Relaxed structures: amorphous SiO2/HfO2 with an oxide layer of 75% Rb and 25% Sn

Each slab has the added oxide between SiO2 below and HfO2 above. Learned potentials melted, quenched and relaxed it. DFT then relaxed only its middle, for up to 12 steps.

A slab (Hf24O103Rb6Si24Sn2), relaxed in r2SCAN:
159
Lattice="10.5 0 0 0 10.5 0 0 0 29" pbc="T T F"
O 5.545 3.432 5.142
O 0.218 3.483 5.137
O 7.656 1.917 5.211
O 2.867 2.865 5.176
O 0.972 0.906 5.274
O 0.403 8.743 5.331
O 8.999 10.304 5.33
O 10.279 6.094 5.448
O 8.203 4.44 5.547
Si 1.363 2.436 5.664
Si 7.058 3.302 5.759
Si 9.795 4.607 5.898
O 2.228 7.192 5.86
Si 0.024 10.211 5.852
Si 4.264 2.882 6.022
Si 7.805 0.562 6.076
Si 0.621 7.326 6.071
O 6.435 10.212 6.072
O 4.045 9.175 6.321
O 4.459 1.349 6.55
Si 3.308 7.849 6.869
Si 5.028 10.358 6.854
O 4.31 6.599 7.159
O 1.403 2.57 7.286
O 6.815 3.069 7.33
O 4.238 3.925 7.279
O 10.083 4.404 7.509
O 0.079 10.281 7.49
O 8.265 0.832 7.621
O 2.075 5.135 7.691
O 0.199 7.421 7.655
Si 3.682 5.298 7.913
Si 1.043 3.939 8.086
O 2.537 8.238 8.258
O 5.268 10.115 8.433
Si 9.358 0.05 8.542
O 5.94 5.099 8.724
Si 6.467 3.549 8.825
Si 1.134 7.81 8.908
O 8.558 9.219 8.925
O 7.748 6.854 9.353
O 5.44 2.525 9.582
O 1.173 3.602 9.649
O 3.769 5.557 9.55
O 9.844 0.918 9.807
O 7.689 4.044 9.832
O 0.464 8.873 9.928
Si 5.016 9.527 9.938
Si 6.925 5.58 9.981
O 1.664 6.726 9.978
Si 7.837 8.313 10.024
O 4.086 8.212 10.225
Si 3.265 6.807 10.431
O 6.471 9.051 10.497
O 4.399 0.313 10.725
Si 4.728 1.913 10.918
Si 1.713 3.277 11.133
O 3.257 2.679 11.204
O 8.806 8.24 11.346
Si 9.965 1.063 11.42
O 6.491 5.914 11.439
Si 10.384 8.632 11.439
O 0.644 2.169 11.744
O 8.511 1.479 11.961
O 1.461 4.635 12.025
O 3.127 6.61 12.043
O 5.787 1.97 12.145
O 10.472 10.133 12.092
O 0.59 7.428 12.248
Rb 8.958 4.682 12.357
Si 1.66 6.19 12.654
Si 7.2 1.633 12.992
Rb 7.054 7.561 13.593
O 7.01 0.271 13.842
O 7.489 2.953 13.848
O 1.524 6.106 14.211
Rb 1.32 2.92 14.662
O 9.683 4.579 15.108
Rb 4.422 9.769 15.089
Rb 0.639 9.74 15.161
Rb 4.841 3.334 15.285
O 9.366 1.286 15.375
O 9.222 7.492 15.598
Hf 8.405 3.144 15.727
Sn 7.776 0.207 15.867
Sn 0.257 6.138 15.887
O 2.675 1.081 15.999
O 6.881 8.957 16.062
O 6.829 1.778 16.416
O 7.04 4.434 16.374
O 1.55 4.84 16.687
O 1.406 7.639 16.716
Hf 8.129 7.908 17.259
O 8.957 9.714 17.66
O 9.037 3.286 17.769
O 9.339 6.203 17.803
Hf 2.669 1.108 17.895
O 3.888 2.94 17.91
O 6.686 6.619 17.935
O 3.878 9.793 17.899
O 3.571 6.405 18.142
Hf 7.666 4.858 18.169
Hf 2.504 4.457 18.341
Hf 2.459 8.26 18.264
O 1.273 10.172 18.366
O 1.344 2.555 18.51
O 6.154 1.156 19.395
Hf 10.135 3.01 19.42
O 6.121 4.531 19.387
Hf 10.063 9.795 19.387
O 0.913 4.83 19.525
Hf 5.118 6.566 19.461
O 0.939 7.977 19.531
O 6.132 8.34 19.547
Hf 5.047 2.785 19.579
Hf 10.214 6.429 19.631
Hf 5.092 9.97 19.573
O 9.414 1.152 19.892
O 8.924 8.111 19.901
O 3.613 1.157 19.96
O 3.678 4.579 20.05
O 8.87 4.69 19.996
O 3.656 8.165 20.018
O 4.837 2.901 21.632
O 10.088 2.902 21.634
O 4.839 6.404 21.634
O 10.089 6.403 21.635
O 4.839 9.902 21.634
O 10.088 9.902 21.633
O 2.31 2.9 21.828
O 7.56 2.9 21.827
O 2.309 6.398 21.829
O 7.561 6.399 21.829
O 2.311 9.898 21.829
O 7.56 9.899 21.829
Hf 3.423 1.149 22.116
Hf 8.674 1.149 22.116
Hf 3.424 4.649 22.117
Hf 8.675 4.649 22.117
Hf 3.425 8.149 22.118
Hf 8.674 8.15 22.117
Hf 0.838 2.898 23.217
Hf 6.087 2.898 23.217
Hf 0.838 6.397 23.22
Hf 6.089 6.397 23.219
Hf 0.839 9.896 23.219
Hf 6.088 9.897 23.217
O 1.984 1.147 23.64
O 7.234 1.147 23.64
O 4.792 1.153 23.59
O 10.042 1.151 23.59
O 1.984 4.648 23.643
O 7.234 4.647 23.642
O 4.793 4.652 23.589
O 10.042 4.651 23.591
O 1.983 8.145 23.642
O 7.233 8.147 23.641
O 4.792 8.152 23.593
O 10.042 8.153 23.593

A slab (Hf24O103Rb6Si24Sn2), relaxed in r2SCAN:
159
Lattice="10.5 0 0 0 10.5 0 0 0 29" pbc="T T F"
O 1.528 5.65 5.052
O 10.086 7.745 5.151
O 7.409 8.107 5.239
O 4.692 8.739 5.192
O 2.846 0.21 5.3
O 0.362 1.265 5.327
O 2.357 2.89 5.253
O 3.949 4.829 5.676
Si 0.961 7.053 5.733
O 2.122 8.178 5.671
O 8.904 10.155 5.721
Si 1.901 1.433 5.815
Si 2.369 4.428 5.806
Si 8.849 8.543 5.872
Si 3.306 9.261 5.899
O 8.444 2.309 5.952
O 6.804 4.389 5.965
Si 5.981 8.136 6.003
Si 9.491 1.085 6.172
Si 5.364 5.053 6.446
O 5.612 6.641 6.486
Si 8.04 3.655 6.776
O 9.398 4.539 7.027
O 1.598 4.3 7.262
O 0.579 6.617 7.25
O 6.166 9.104 7.31
O 1.927 1.31 7.448
O 8.875 8.168 7.446
O 3.611 9.394 7.498
O 9.86 1.13 7.759
Si 0.256 5.11 7.765
O 5.057 4.369 7.877
O 7.438 3.297 8.253
Si 4.966 9.235 8.389
Si 0.757 1.27 8.564
Si 6.139 3.941 9.045
Si 8.828 8.1 9.011
O 4.887 7.884 9.326
O 0.096 5.147 9.367
O 7.99 6.809 9.436
O 5.12 10.46 9.431
O 0.827 2.561 9.526
O 8.078 9.455 9.512
O 0.786 0.052 9.649
O 10.324 8.05 9.651
O 5.327 2.799 9.87
O 6.537 5.077 10.103
O 2.43 7.78 10.104
Si 3.948 7.742 10.648
Si 0.967 7.851 10.757
Si 7.533 6.221 10.93
O 2.893 3.063 11.046
Si 10.368 5.22 10.967
Si 1.338 2.708 11.059
Si 8 9.462 11.124
Si 5.157 10.388 11.05
Si 0.35 0.002 11.223
Si 4.471 2.775 11.24
O 8.835 5.314 11.418
O 4.121 6.404 11.522
O 4.288 9.087 11.543
O 0.675 6.493 11.584
O 8.052 7.938 11.649
O 6.663 10.228 11.628
O 9.269 10.403 11.601
O 4.579 1.224 11.737
O 0.477 3.909 11.705
O 0.969 9.112 11.808
O 0.985 1.341 11.893
O 5.062 3.924 12.2
O 6.576 6.125 12.324
Si 5.081 5.525 12.525
Rb 8.185 3.726 13.863
O 4.61 5.643 14.065
Rb 8.908 9.11 14.245
Rb 5.399 0.234 14.409
O 3.986 2.373 14.433
O 7.976 1.224 14.618
Sn 4.512 3.947 15.326
Rb 1.551 1.791 15.63
Rb 2.054 6.896 15.723
Rb 6.2 7.012 16.01
O 6.253 4.279 16.181
Hf 8.421 1.146 16.432
O 2.955 4.52 16.356
O 9.608 2.944 16.528
O 6.905 9.837 16.463
O 9.926 10.257 16.465
O 7.41 2.3 17.863
O 4.569 8.322 18.034
O 4.604 3.019 18.104
Hf 10.064 4.048 18.097
O 1.075 5.553 18.061
O 1.417 8.329 18.074
O 4.548 0.329 18.199
O 1.482 0.353 18.215
O 1.347 3.023 18.155
O 8.234 5.2 18.153
O 4.769 5.564 18.187
Hf 6.361 4.093 18.279
Hf 6.281 9.662 18.288
Hf 2.966 4.26 18.402
Hf 10.247 9.674 18.36
O 8.295 10.467 18.491
Sn 3.01 9.499 18.691
O 6.737 7.869 19.186
O 9.733 7.878 19.226
O 9.77 2.708 19.576
Hf 1.181 6.837 19.616
Hf 4.765 6.888 19.636
Hf 8.039 1.581 19.728
Hf 1.252 1.71 19.736
Hf 4.666 1.73 19.735
Hf 8.251 6.542 19.712
O 2.971 2.833 20.022
O 6.415 2.854 20.018
O 2.986 7.99 20.042
O 6.356 0.254 20.136
O 2.91 5.537 20.056
O 10.176 0.225 20.154
O 2.972 0.311 20.248
O 6.449 5.512 20.154
O 10.02 5.496 20.185
O 1.214 1.421 21.825
O 4.715 1.419 21.827
O 8.217 1.422 21.826
O 1.217 6.669 21.825
O 4.715 6.669 21.822
O 8.215 6.671 21.824
O 1.219 4.143 22.021
O 4.717 4.143 22.022
O 8.217 4.144 22.02
O 1.221 9.394 22.023
O 4.718 9.393 22.022
O 8.217 9.395 22.021
Hf 2.97 0.008 22.312
Hf 6.468 0.008 22.311
Hf 9.969 0.008 22.309
Hf 2.968 5.257 22.309
Hf 6.467 5.258 22.308
Hf 9.968 5.258 22.307
Hf 1.218 2.671 23.41
Hf 4.718 2.672 23.411
Hf 8.218 2.672 23.41
Hf 1.219 7.921 23.409
Hf 4.717 7.92 23.409
Hf 8.216 7.922 23.409
O 2.966 1.38 23.782
O 6.467 1.379 23.782
O 9.968 1.376 23.782
O 2.968 3.821 23.839
O 6.468 3.82 23.836
O 9.968 3.817 23.832
O 2.97 6.629 23.779
O 6.466 6.628 23.779
O 9.966 6.626 23.779
O 2.968 9.07 23.841
O 6.467 9.069 23.837
O 9.968 9.066 23.832

A slab (Hf24O103Rb6Si24Sn2), relaxed in r2SCAN:
159
Lattice="10.5 0 0 0 10.5 0 0 0 29" pbc="T T F"
O 2.196 9.582 5.08
O 3.457 1.497 5.22
O 4.907 9.695 5.239
O 2.229 6.995 5.365
O 3.56 4.339 5.463
O 10.252 8.343 5.596
Si 3.481 10.419 5.651
Si 1.383 8.343 5.799
O 7.583 8.795 5.85
Si 3.714 2.834 6.149
Si 2.72 5.62 6.129
Si 6.082 9.27 6.315
O 9.355 0.16 6.435
O 10.402 2.577 6.36
O 1.267 4.969 6.45
Si 9.071 9.065 6.506
O 5.261 2.635 6.67
O 6.335 0.138 7.131
Si 0.986 3.529 7.124
Si 9.438 1.567 7.216
O 2.467 2.821 7.246
O 5.471 8.047 7.179
O 3.37 10.364 7.291
O 7.912 2.169 7.369
O 3.667 6.087 7.375
O 1.453 8.596 7.405
Si 6.341 1.71 7.486
O 9.073 8.654 8.095
Si 4.519 7.212 8.188
Si 2.511 9.425 8.309
O 0.241 3.894 8.497
O 10.253 1.353 8.61
O 9.43 6.233 8.836
O 3.45 8.221 8.899
O 5.868 1.84 8.999
O 5.214 6.328 9.31
Si 8.838 7.652 9.331
Si 10.374 5.081 9.543
O 1.741 10.228 9.455
O 7.29 7.624 9.626
Si 0.576 0.783 9.87
Rb 4.218 3.841 10.005
O 1.218 5.613 10.288
Si 6.112 6.961 10.551
O 1.396 1.868 10.729
Rb 7.73 2.226 10.729
O 9.477 4.343 10.676
O 9.922 0.184 10.815
O 9.504 8.178 10.759
Rb 4.758 10.438 10.783
O 6.686 5.586 11.232
O 5.386 8.004 11.424
Si 9.134 9.517 11.591
O 7.521 9.845 11.812
Si 1.669 5.479 11.909
O 2.179 3.875 12.098
Si 1.379 2.475 12.257
Si 9.692 4.274 12.302
O 2.709 6.454 12.47
O 10.335 2.814 12.642
Si 6.788 4.99 12.739
O 0.208 5.45 12.713
O 5.768 3.728 12.82
O 8.259 4.3 12.945
O 9.364 9.809 13.209
O 1.979 1.42 13.304
O 7.237 1.325 13.431
Si 7.766 10.315 13.422
O 6.703 6.14 13.833
Rb 4.469 7.783 13.85
O 4.016 2.389 14.473
Sn 5.977 2.533 14.458
Si 2.785 1.368 14.77
O 7.244 9.637 14.797
O 3.267 10.32 14.966
Rb 2.851 4.962 15.28
O 7.035 3.711 15.534
Rb 0.025 8.831 15.474
Sn 7.154 5.67 15.77
O 5.856 1.161 16.036
O 1.886 1.826 16.005
O 8.814 6.624 16.15
Si 6.476 10.141 16.179
O 5.383 6.338 16.26
O 2.527 8.169 16.264
O 5.186 9.169 16.327
Si 3.522 9.421 16.366
O 7.445 10.361 17.475
O 3.405 0.028 17.599
O 0.102 0.288 17.87
O 7.272 5.301 17.867
O 0.338 5.558 17.945
O 3.692 2.685 18.017
O 0.086 2.791 18.045
O 3.503 5.501 17.958
Hf 1.793 1.563 18.092
O 7.204 2.537 18.129
O 7.163 7.817 18.112
O 0.169 8.05 18.067
Hf 5.387 1.652 18.209
Hf 5.376 6.686 18.228
Hf 9.023 6.688 18.197
O 3.781 7.985 18.324
Hf 8.985 1.513 18.392
Hf 1.949 6.835 18.367
O 5.444 0.064 19.375
Hf 7.209 4.12 19.52
Hf 0.232 4.231 19.527
Hf 3.62 4.182 19.517
Hf 7.193 9.237 19.499
Hf 0.164 9.452 19.502
O 1.942 0.136 19.635
Hf 3.665 9.466 19.591
O 8.844 0.08 19.738
O 5.439 5.26 19.676
O 8.95 5.292 19.72
O 1.919 2.831 19.881
O 1.938 5.398 19.894
O 5.417 2.77 19.953
O 8.95 2.778 20.004
O 1.893 8.117 19.99
O 8.94 8.061 19.953
O 5.503 8.103 20.053
O 0.187 9.219 21.642
O 3.683 9.217 21.642
O 7.186 9.218 21.644
O 0.187 3.97 21.66
O 3.686 3.969 21.661
O 7.188 3.971 21.66
O 0.187 6.692 21.843
O 3.688 6.693 21.845
O 7.188 6.692 21.844
O 0.188 1.447 21.851
O 3.691 1.445 21.851
O 7.19 1.447 21.852
Hf 1.94 2.561 22.147
Hf 5.439 2.561 22.147
Hf 8.939 2.563 22.146
Hf 1.938 7.81 22.127
Hf 5.438 7.809 22.127
Hf 8.938 7.808 22.127
Hf 0.188 5.228 23.24
Hf 3.687 5.229 23.241
Hf 7.187 5.229 23.241
Hf 0.189 10.472 23.23
Hf 3.689 10.471 23.23
Hf 7.19 10.472 23.231
O 1.936 3.937 23.615
O 5.438 3.937 23.615
O 8.937 3.937 23.616
O 1.939 9.184 23.595
O 5.437 9.183 23.594
O 8.941 9.182 23.595
O 1.939 1.122 23.666
O 5.441 1.121 23.669
O 8.939 1.121 23.668
O 1.937 6.378 23.66
O 5.438 6.379 23.662
O 8.937 6.378 23.662

A slab (Hf24O103Rb6Si24Sn2), relaxed in r2SCAN:
159
Lattice="10.5 0 0 0 10.5 0 0 0 30" pbc="T T F"
O 2.8 1.732 5.483
O 3.78 4.45 5.576
O 2.109 9.531 5.715
O 5.702 6.305 5.831
O 2.849 6.98 5.908
Si 4.111 5.93 6.227
Si 3.501 2.99 6.265
O 8.087 7.658 6.301
Si 2.239 0.499 6.413
O 0.204 7.961 6.613
Si 1.842 8.138 6.557
O 8.111 5.045 6.704
Si 7.133 6.383 6.703
O 0.777 1.049 6.84
O 4.866 2.257 6.755
O 9.102 10.183 6.818
O 8.94 2.442 7.128
Si 9.228 8.556 7.071
Si 9.775 1.052 7.428
O 2.535 3.349 7.53
O 3.264 0.193 7.695
Si 8.142 3.76 7.729
O 4.159 5.885 7.85
O 6.579 3.515 8.007
O 2.259 8.384 8.126
Si 5.511 2.351 8.229
O 6.653 6.576 8.245
O 4.837 8.443 8.259
Si 3.508 9.333 8.589
Si 5.133 6.892 8.694
O 8.918 8.432 8.661
O 6.283 1.079 8.875
O 9.939 0.973 9.047
Si 2.794 3.078 9.099
O 8.663 4.085 9.24
O 4.367 2.756 9.298
O 1.838 1.792 9.544
O 2.589 4.361 10.121
Si 9.094 9.15 10.13
O 3.333 9.783 10.096
Si 0.599 0.858 10.184
O 5.011 6.669 10.274
Si 6.731 0.785 10.417
O 7.965 10.272 10.367
O 0.134 9.746 10.457
O 6.84 4.78 10.698
Rb 0.036 5.889 10.717
Si 8.038 3.683 10.764
O 7.235 2.223 10.943
O 8.686 7.947 11.116
O 5.524 0.075 11.302
Si 5.817 5.76 11.386
Si 3.971 10.085 11.549
O 0.706 1.426 11.713
Si 3.091 4.701 11.679
O 9.114 3.842 11.873
O 4.679 4.762 12.014
O 2.611 6.191 12.101
O 3.266 0.897 12.192
O 6.587 6.74 12.411
O 3.62 8.756 12.409
O 2.461 3.432 12.493
Si 2.023 1.863 12.608
Si 7.928 7.735 12.579
O 1.044 7.931 13.024
Si 2.637 7.566 13.084
O 9.06 6.794 13.295
O 7.526 9.051 13.322
Rb 9.653 0.145 14.058
O 1.632 1.613 14.135
Si 0.003 7.104 14.06
Rb 5.863 0.471 14.478
O 0.603 5.742 14.54
O 3.227 7.295 14.549
Rb 8.978 4.206 14.652
O 10.099 8.242 15.146
O 2.071 9.74 15.262
Rb 6.212 7.581 15.447
Si 2.126 0.833 15.528
Rb 2.676 4.476 15.666
O 3.581 1.427 15.923
Sn 2.915 8.27 16.395
O 0.949 1.215 16.562
O 4.515 9.513 16.579
O 8.363 6.56 16.846
Hf 9.583 8.188 17.013
O 8.253 9.708 16.954
O 4.082 6.755 17.116
O 6.314 1.573 17.267
O 1.244 7.31 17.3
Hf 4.434 0.698 17.7
Hf 7.725 0.633 18.28
O 2.797 1.951 18.421
O 6.262 4.604 18.433
O 10.388 9.561 18.392
O 2.672 9.872 18.355
Hf 1.014 0.875 18.547
O 9.597 1.67 18.522
O 9.8 4.591 18.505
Sn 8.015 5.753 18.644
O 2.729 4.917 18.666
O 6.002 10.129 18.749
Hf 4.668 5.975 18.797
Hf 0.92 5.957 18.946
O 9.503 7.141 19.073
O 6.556 7.072 19.166
O 4.642 2.262 19.95
O 4.234 7.588 19.877
O 7.743 2.144 19.999
Hf 9.649 3.182 20.003
Hf 2.83 3.298 19.988
O 0.989 2.301 20.108
Hf 6.2 3.384 20.14
Hf 6.059 8.781 20.131
Hf 2.766 8.937 20.135
O 1.252 7.527 20.164
Hf 9.983 8.77 20.156
O 8.059 9.615 20.351
O 8.038 4.758 20.509
O 0.934 4.774 20.592
O 4.525 4.78 20.57
O 1.027 10.122 20.592
O 4.43 9.974 20.692
O 2.748 3.577 22.23
O 6.248 3.576 22.232
O 9.747 3.578 22.233
O 2.748 8.826 22.231
O 6.247 8.827 22.231
O 9.747 8.828 22.23
O 2.748 0.853 22.426
O 6.248 0.854 22.428
O 9.748 0.855 22.427
O 2.748 6.104 22.428
O 6.249 6.103 22.428
O 9.749 6.106 22.424
Hf 0.997 4.992 22.715
Hf 4.498 4.992 22.715
Hf 7.999 4.991 22.715
Hf 0.997 10.242 22.712
Hf 4.498 10.241 22.715
Hf 7.997 10.242 22.715
Hf 2.748 2.327 23.814
Hf 6.248 2.329 23.816
Hf 9.748 2.327 23.816
Hf 2.748 7.577 23.815
Hf 6.25 7.576 23.815
Hf 9.748 7.576 23.813
O 0.997 1.181 24.238
O 4.498 1.181 24.239
O 7.998 1.183 24.24
O 1.001 3.622 24.188
O 4.494 3.622 24.188
O 7.995 3.623 24.19
O 0.997 6.431 24.24
O 4.499 6.431 24.24
O 8.001 6.431 24.24
O 0.996 8.872 24.186
O 4.497 8.871 24.188
O 7.997 8.872 24.188

A slab (Hf24O103Rb6Si24Sn2), relaxed in r2SCAN:
159
Lattice="10.5 0 0 0 10.5 0 0 0 30" pbc="T T F"
O 2.996 5.014 5.336
O 5.366 3.873 5.737
O 5.246 6.572 5.677
Si 4.455 5.193 6.039
O 0.257 4.085 6.3
O 7.318 8.254 6.271
Si 1.819 4.564 6.403
O 7.016 1.911 6.476
O 10.146 8.079 6.625
Si 5.887 7.631 6.761
O 3.101 0.407 6.857
O 2.465 3.141 6.925
Si 5.922 2.995 6.997
O 4.772 8.794 7.014
O 1.563 6.036 7.067
Si 8.675 8.676 7.109
O 8.685 10.321 7.158
O 2.119 8.527 7.443
Si 8.118 1.306 7.51
Si 0.922 7.451 7.506
Si 3.167 1.871 7.605
O 9.255 2.443 7.621
Si 3.418 9.474 7.59
O 4.248 5.209 7.697
O 4.739 2.2 7.753
Si 10.026 3.853 7.754
O 6.521 4.073 8.088
O 6.17 6.789 8.135
O 9.201 5.213 8.154
O 8.483 7.932 8.535
Si 5.619 5.339 8.607
O 7.323 1.287 8.924
O 0.644 3.569 8.908
O 0.328 7.123 8.999
O 2.486 1.594 9.06
Si 9.276 6.598 9.053
O 3.622 9.763 9.193
Si 2.738 0.336 10.141
O 5.583 5.242 10.203
O 1.144 10.289 10.381
Si 7.534 1.7 10.476
Si 0.977 3.411 10.476
O 8.809 6.365 10.536
O 9.097 1.232 10.637
O 7.406 3.328 10.789
O 2.455 4.117 10.766
Rb 5.44 8.153 10.973
Si 0 0.654 11.214
O 6.349 0.945 11.215
O 0.893 2.046 11.342
O 10.425 4.368 11.27
Si 6.435 4.487 11.4
O 3.508 0.513 11.509
O 3.362 6.548 11.817
Si 2.626 5.221 11.91
Si 8.483 6.632 12.094
O 7.153 5.702 12.23
O 8.292 8.197 12.335
O 5.355 3.883 12.437
O 10.063 10.262 12.486
Sn 5.509 0.346 12.897
Si 10.475 4.644 12.867
Rb 2.037 8.762 13.012
O 1.604 4.921 13.135
O 9.648 6.02 13.066
Si 8.783 9.5 13.338
O 7.482 10.455 13.429
O 4.657 9.325 13.614
O 10.003 3.416 13.768
O 7.429 3.221 13.93
Si 5.814 3.368 13.953
O 5.122 1.911 14.103
O 9.358 8.959 14.687
Rb 2.297 2.322 14.793
Si 8.758 3.184 14.871
O 5.319 4.494 14.97
O 8.941 1.812 15.731
O 8.883 4.29 16.014
Rb 7.3 10.248 16.235
Rb 8.911 6.92 16.477
Si 5.053 4.591 16.611
Rb 3.176 7.638 16.574
O 3.435 4.372 16.68
O 0.851 2.924 17.026
O 5.542 6.081 17.143
O 5.853 3.36 17.266
O 0.944 6.167 17.37
Sn 9.457 2.812 17.47
Hf 1.816 4.449 17.9
O 8.23 3.681 18.729
O 9.873 1.171 18.755
O 2.881 5.896 18.927
O 7.09 8.504 18.903
O 7.193 1.169 18.976
O 9.848 8.361 19.044
O 4.6 8.524 18.98
O 1.863 8.561 19.005
O 4.692 1.34 19.123
Hf 5.798 6.782 19.082
Hf 6.088 2.968 19.248
O 0.096 4.831 19.317
Hf 0.819 6.78 19.396
Hf 0.471 10.084 19.381
O 5.276 4.841 19.456
Hf 5.959 10.126 19.583
O 2.515 3.333 19.708
O 7.533 6.347 20.102
O 2.08 0.088 20.423
Hf 8.921 4.664 20.486
Hf 8.455 8.213 20.514
Hf 8.554 1.446 20.591
Hf 3.342 1.64 20.557
Hf 3.557 4.986 20.576
Hf 3.264 8.425 20.556
O 7.351 3.074 20.882
O 4.712 6.834 20.944
O 7.399 10.055 20.943
O 9.86 6.654 21.024
O 2.107 6.771 21.013
O 9.918 10.124 21.015
O 9.91 2.963 21.086
O 4.655 3.124 21.108
O 4.584 10.117 21.084
O 3.487 1.399 22.707
O 8.738 1.399 22.696
O 3.488 4.877 22.705
O 8.739 4.876 22.697
O 3.501 8.387 22.702
O 8.752 8.387 22.692
O 0.768 1.389 22.902
O 6.016 1.389 22.901
O 0.769 4.882 22.903
O 6.017 4.882 22.901
O 0.779 8.385 22.893
O 6.027 8.386 22.89
Hf 4.9 3.136 23.193
Hf 10.152 3.135 23.186
Hf 4.912 6.635 23.184
Hf 10.165 6.633 23.179
Hf 4.912 10.136 23.186
Hf 10.165 10.136 23.177
Hf 2.242 1.387 24.293
Hf 7.495 1.388 24.285
Hf 2.244 4.882 24.292
Hf 7.495 4.882 24.285
Hf 2.25 8.384 24.286
Hf 7.502 8.385 24.277
O 8.797 6.634 24.648
O 8.797 10.139 24.646
O 1.094 3.135 24.716
O 3.538 3.138 24.674
O 6.347 3.137 24.714
O 8.789 3.137 24.665
O 1.105 6.638 24.71
O 3.546 6.634 24.656
O 6.357 6.64 24.706
O 1.104 10.132 24.709
O 3.546 10.138 24.658
O 6.358 10.133 24.707

A slab (Hf24O103Rb6Si24Sn2), relaxed in r2SCAN:
159
Lattice="10.5 0 0 0 10.5 0 0 0 29" pbc="T T F"
O 10.183 8.895 5.092
O 0.717 1.18 5.315
O 10.373 3.712 5.441
O 9.416 6.224 5.363
O 7.665 4.291 5.713
O 4.187 0.811 5.81
Si 0.645 10.102 5.787
O 5.076 3.48 5.855
Si 9.2 7.764 5.858
O 7.568 8.087 5.912
O 2.205 9.547 5.943
O 2.51 2.918 5.992
Si 9.216 4.729 6.017
Si 0.905 2.618 6.118
O 4.89 8.663 6.265
Si 3.995 2.358 6.384
O 5.842 6.102 6.422
Si 6.223 4.49 6.46
Si 3.746 9.859 6.483
Si 6.169 7.696 6.721
O 10.27 10.38 7.12
O 9.73 7.758 7.393
O 9.373 4.705 7.647
O 0.59 2.769 7.738
O 4.166 2.169 8.004
O 6.368 3.982 7.988
Si 9.988 9.17 8.134
O 3.679 10.112 8.104
O 6.127 0.39 8.285
O 6.428 7.874 8.344
Si 10.389 3.931 8.659
Si 4.596 0.791 8.766
O 0.977 9.071 8.754
O 8.571 9.499 8.811
O 0.942 4.961 9.29
Si 7.282 10.267 9.367
Si 6.423 4.645 9.51
O 9.637 3.101 9.819
O 7.096 6.126 9.889
Si 6.294 7.607 9.904
O 7.863 1.052 10.131
O 4.959 4.73 10.184
Rb 2.707 3 10.267
O 4.551 0.786 10.384
O 7.204 3.566 10.357
Si 0.937 8.858 10.409
O 6.733 9.104 10.414
Si 8.373 2.494 10.593
O 0.846 7.263 10.589
Si 1.217 5.699 10.749
O 4.923 7.281 10.666
O 2.829 5.737 10.952
O 2.167 9.623 11.137
O 10.097 9.465 11.152
Si 4.398 5.847 11.276
O 1.001 1.619 11.529
O 0.538 4.965 11.945
Si 4.718 0.6 12.033
Si 1.761 0.409 12.148
O 8.408 2.47 12.213
Rb 8.635 6.013 12.289
O 5.747 1.791 12.453
O 5.168 9.653 12.597
O 3.263 0.911 12.688
O 4.708 5.664 12.824
Si 9.99 9.421 12.83
Si 7.028 2.576 13.118
O 10.028 7.939 13.306
O 0.853 10.237 13.341
O 6.74 4.102 13.44
O 8.651 10.229 13.389
Rb 2.01 6.889 13.475
O 6.444 7.559 13.815
Rb 0.107 2.925 13.864
Si 5.484 8.852 14.007
O 7.381 1.797 14.486
Sn 6.149 5.709 14.481
Si 7.785 0.228 14.681
O 4.085 8.471 14.743
O 6.366 9.936 14.869
Rb 4.439 2.556 15.531
O 7.916 5.587 15.563
Rb 9.527 8.082 15.831
O 4.861 5.424 15.88
O 8.618 0.16 16.034
O 1.613 6.638 16.13
Sn 2.89 8.164 16.328
O 1.613 9.664 16.502
O 10.299 4.247 17.484
Hf 8.373 5.259 17.5
O 6.645 4.112 17.627
O 4.071 9.153 17.639
O 3.151 4.206 17.711
O 10.289 1.583 17.831
O 6.605 1.516 17.866
Hf 1.414 5.511 17.927
O 6.78 6.625 17.942
O 3.347 6.796 17.901
Hf 8.468 0.474 18.004
O 3.258 1.272 18.011
Hf 4.983 5.382 17.95
O 10.048 6.65 18.014
Hf 1.343 0.256 18.141
O 7.019 9.567 18.376
Hf 5.135 0.174 18.479
O 9.862 9.605 18.484
Hf 10.232 3.002 19.32
Hf 3.161 2.898 19.354
Hf 6.722 2.961 19.357
O 8.479 4.115 19.358
O 1.701 9.237 19.398
O 4.945 4.023 19.507
O 1.429 4.077 19.529
Hf 6.67 7.933 19.462
Hf 10.362 7.958 19.467
Hf 3.387 8.111 19.477
O 8.463 1.562 19.815
O 1.552 6.738 19.785
O 4.992 6.716 19.849
O 1.45 1.558 19.877
O 5.004 1.563 19.935
O 4.993 9.315 19.945
O 8.492 7.24 19.98
O 6.744 7.984 21.55
O 3.241 2.738 21.553
O 6.74 2.735 21.554
O 10.247 2.74 21.555
O 3.24 7.987 21.552
O 10.252 7.989 21.553
O 6.741 0.207 21.747
O 6.74 5.457 21.747
O 10.241 5.46 21.747
O 3.242 0.21 21.753
O 10.243 0.21 21.752
O 3.238 5.46 21.75
Hf 1.492 1.325 22.04
Hf 4.991 1.323 22.038
Hf 8.491 1.322 22.039
Hf 1.49 6.577 22.036
Hf 4.989 6.572 22.032
Hf 8.49 6.572 22.034
Hf 3.237 3.987 23.139
Hf 6.738 3.986 23.138
Hf 10.241 3.989 23.139
Hf 3.242 9.236 23.139
Hf 6.741 9.234 23.137
Hf 10.244 9.238 23.141
O 1.491 2.695 23.512
O 4.989 2.69 23.512
O 8.487 2.691 23.51
O 1.491 7.943 23.512
O 4.992 7.939 23.505
O 8.492 7.941 23.506
O 1.487 5.138 23.565
O 4.989 5.132 23.56
O 8.489 5.133 23.561
O 1.493 10.386 23.569
O 4.993 10.38 23.564
O 8.489 10.382 23.564
